Relaxed structures: CuAu(101) on InTaO4(−111) (wolframite structure)

The metal film is strained to fit the substrate, and the learned potential PET-MAD placed it. DFT then relaxed the substrate's upper half and the film's two nearest planes, with the rest of the film rigid.

The strained film alone (28 Au and 28 Cu atoms), relaxed in r2SCAN+rVV10:
56
Lattice="3.2607 6.7885 0 -10.7082 6.7885 0 0 0 27.7315" pbc="T T F"
Au -0.74 2.153 15.594
Au -5.791 4.099 15.592
Au -1.33 5.06 15.592
Au -6.388 7.005 15.592
Au -1.935 7.97 15.593
Au -6.989 9.916 15.592
Au -7.58 12.823 15.584
Cu -3.214 3.146 15.656
Cu 1.256 4.113 15.657
Cu -3.809 6.043 15.658
Cu 0.65 7.016 15.655
Cu -8.862 7.992 15.657
Cu -4.406 8.968 15.656
Cu -5.01 11.876 15.656
Cu -0.824 0.629 17.745
Cu -1.423 3.532 17.745
Cu -6.479 5.474 17.743
Cu -2.024 6.441 17.742
Cu -7.078 8.381 17.742
Cu -2.62 9.352 17.741
Cu -7.678 11.292 17.742
Au 1.102 2.562 17.78
Au -3.955 4.5 17.783
Au 0.502 5.473 17.782
Au -9.012 6.441 17.782
Au -4.551 7.413 17.779
Au -0.095 8.38 17.779
Au -5.151 10.322 17.781
Au -1.489 2.006 19.911
Cu -4.017 2.976 19.91
Cu 0.44 3.946 19.91
Au -2.087 4.916 19.911
Cu -4.615 5.885 19.91
Au 2.37 5.886 19.911
Au -7.142 6.855 19.911
Cu -0.158 6.855 19.91
Cu -9.67 7.825 19.91
Au -2.685 7.825 19.911
Cu -5.213 8.795 19.91
Au -7.74 9.765 19.911
Au -3.283 10.734 19.911
Cu -5.811 11.704 19.91
Au 0.264 2.388 22.127
Cu -2.263 3.358 22.127
Au -4.791 4.327 22.127
Cu -7.318 5.297 22.127
Au -0.334 5.297 22.127
Au -9.846 6.267 22.127
Cu -2.861 6.267 22.127
Au -5.389 7.237 22.127
Cu 1.596 7.237 22.127
Cu -7.916 8.207 22.127
Au -0.932 8.207 22.127
Cu -3.459 9.176 22.127
Au -5.987 10.146 22.127
Cu -8.514 11.116 22.127

The substrate's slab alone (12 In, 48 O and 12 Ta atoms), relaxed in r2SCAN+rVV10:
72
Lattice="3.2607 6.7885 0 -10.7082 6.7885 0 0 0 27.7315" pbc="T T F"
O -4.501 6.202 5.5
O 2.483 6.202 5.5
O -8.785 6.276 5.596
O -1.801 6.276 5.596
O -6.409 8.324 5.775
O 0.575 8.324 5.775
O 0.225 1.997 6.345
O -4.482 3.676 6.33
In -8.397 8.243 6.328
In -1.413 8.243 6.328
O -3.498 8.785 6.345
O -8.206 10.464 6.33
Ta -3.041 5.149 6.405
Ta -6.765 11.937 6.405
Ta -5.012 7.585 6.675
Ta 1.973 7.585 6.675
In -6.489 4.12 6.859
In 0.495 4.12 6.859
O -1.62 4.07 7.223
O -5.343 10.859 7.223
O -6.317 6.115 7.552
O 0.667 6.115 7.552
O -3.514 6.26 7.814
O -7.237 13.048 7.814
O -8.175 8.063 8.457
O -1.19 8.063 8.457
O -1.658 1.378 8.598
O -5.382 8.167 8.598
O 0.694 3.434 8.888
O -3.03 10.223 8.888
In -1.394 3.337 9.397
Ta -6.748 6.75 9.385
Ta 0.236 6.75 9.385
In -5.118 10.125 9.397
O -3.477 3.83 9.545
O -7.201 10.619 9.545
O -8.157 5.529 9.686
O -1.172 5.529 9.686
In -3.24 6.032 9.924
Ta -8.616 9.372 9.867
Ta -1.631 9.372 9.867
In -6.964 12.82 9.924
O -5.346 5.938 10.365
O 1.639 5.938 10.365
O -9.984 7.993 10.664
O -2.999 7.993 10.664
O -7.196 8.077 10.788
O -0.212 8.077 10.788
O -1.142 3.112 11.434
O -4.866 9.901 11.434
O -9.047 10.036 11.702
O -2.063 10.036 11.702
O -3.043 5.3 12.046
O -6.766 12.089 12.046
In -5.166 5.242 12.388
In 1.819 5.242 12.388
Ta 0.354 1.788 12.589
Ta -3.37 8.577 12.589
Ta -1.617 4.211 12.848
Ta -5.341 10.999 12.848
O -7.167 5.691 12.922
O -0.182 5.691 12.922
O -4.883 7.371 12.905
O 2.102 7.371 12.905
In -6.97 7.908 12.918
In 0.015 7.908 12.918
O -8.957 7.833 13.482
O -1.973 7.833 13.482
O -2.859 3.083 13.651
O -6.583 9.872 13.651
O -0.159 3.169 13.762
O -3.883 9.958 13.762

The strained film alone (28 Au and 28 Cu atoms), relaxed in r2SCAN+rVV10:
56
Lattice="3.2607 6.7885 0 -10.7082 6.7885 0 0 0 27.7315" pbc="T T F"
Au -0.874 1.124 15.845
Au -1.473 4.033 15.845
Au -6.528 5.973 15.845
Au -2.071 6.942 15.845
Au -7.126 8.882 15.845
Au -2.669 9.852 15.845
Au -7.724 11.791 15.845
Cu 1.103 3.081 15.902
Cu -3.952 5.02 15.902
Cu 0.505 5.99 15.902
Cu -9.007 6.96 15.902
Cu -4.55 7.93 15.902
Cu -0.093 8.899 15.902
Cu -5.148 10.839 15.902
Cu -1.529 2.508 17.994
Au -4.056 3.478 18.033
Cu -6.584 4.447 17.995
Au 0.401 4.448 18.033
Cu -2.127 5.417 17.995
Au -4.654 6.388 18.033
Cu 2.33 6.387 17.995
Cu -7.182 7.357 17.994
Au -0.197 7.358 18.033
Au -9.709 8.327 18.033
Cu -2.725 8.327 17.994
Au -5.252 9.297 18.033
Cu -7.78 10.266 17.995
Au -5.85 12.206 18.033
Au -1.528 0.996 20.163
Cu 0.402 2.935 20.163
Au -2.126 3.905 20.163
Cu -4.653 4.875 20.163
Au 2.331 4.875 20.163
Au -7.181 5.845 20.163
Cu -0.197 5.844 20.163
Cu -9.709 6.814 20.163
Au -2.724 6.814 20.163
Cu -5.252 7.784 20.163
Au -7.779 8.754 20.163
Cu -0.795 8.754 20.163
Au -3.322 9.724 20.163
Cu -5.85 10.693 20.163
Au 0.226 1.377 22.379
Cu -2.302 2.347 22.379
Au -4.829 3.317 22.379
Au -0.372 4.287 22.379
Cu -2.9 5.256 22.379
Au -5.427 6.226 22.379
Cu 1.557 6.226 22.379
Cu -7.955 7.196 22.379
Au -0.971 7.196 22.379
Cu -3.498 8.166 22.379
Au -6.026 9.135 22.379
Cu -8.553 10.105 22.379
Cu -4.096 11.075 22.379
Au -6.624 12.045 22.379
